Relaxed crystal structures

Cr2GeC (P63/mmc), relaxed in r2SCAN:
{"group": "P6_3/mmc", "cell": {"a": 3.024, "c": 12.039}, "sites": [["Cr", "4f", "1/3", "2/3", 0.585], ["Ge", "2c", "1/3", "2/3", 0.25], ["C", "2a", 0, 0, 0]]}

Mn2SiC (P63/mmc), relaxed in r2SCAN:
{"group": "P6_3/mmc", "cell": {"a": 2.884, "c": 11.758}, "sites": [["Mn", "4f", "1/3", "2/3", 0.5903], ["Si", "2c", "1/3", "2/3", 0.25], ["C", "2a", 0, 0, 0]]}

Cr2ZnC (P63/mmc), relaxed in r2SCAN:
{"group": "P6_3/mmc", "cell": {"a": 2.847, "c": 12.876}, "sites": [["Cr", "4f", "1/3", "2/3", 0.5851], ["Zn", "2c", "1/3", "2/3", 0.25], ["C", "2a", 0, 0, 0]]}

Cr2InC (P63/mmc), relaxed in r2SCAN:
{"group": "P6_3/mmc", "cell": {"a": 3.077, "c": 13.22}, "sites": [["Cr", "4f", "1/3", "2/3", 0.5746], ["In", "2c", "1/3", "2/3", 0.25], ["C", "2a", 0, 0, 0]]}

Cr2AuC (P63/mmc), relaxed in r2SCAN:
{"group": "P6_3/mmc", "cell": {"a": 2.992, "c": 12.996}, "sites": [["Cr", "4f", "1/3", "2/3", 0.5794], ["Au", "2c", "1/3", "2/3", 0.25], ["C", "2a", 0, 0, 0]]}

Cr2CAs (P63/mmc), relaxed in r2SCAN:
{"group": "P6_3/mmc", "cell": {"a": 3.138, "c": 11.201}, "sites": [["Cr", "4f", "1/3", "2/3", 0.589], ["As", "2c", "1/3", "2/3", 0.25], ["C", "2a", 0, 0, 0]]}

Cr2GeC (P63/mmc), relaxed in PBEsol:
{"group": "P6_3/mmc", "cell": {"a": 2.905, "c": 11.881}, "sites": [["Cr", "4f", "1/3", "2/3", 0.5858], ["Ge", "2c", "1/3", "2/3", 0.25], ["C", "2a", 0, 0, 0]]}
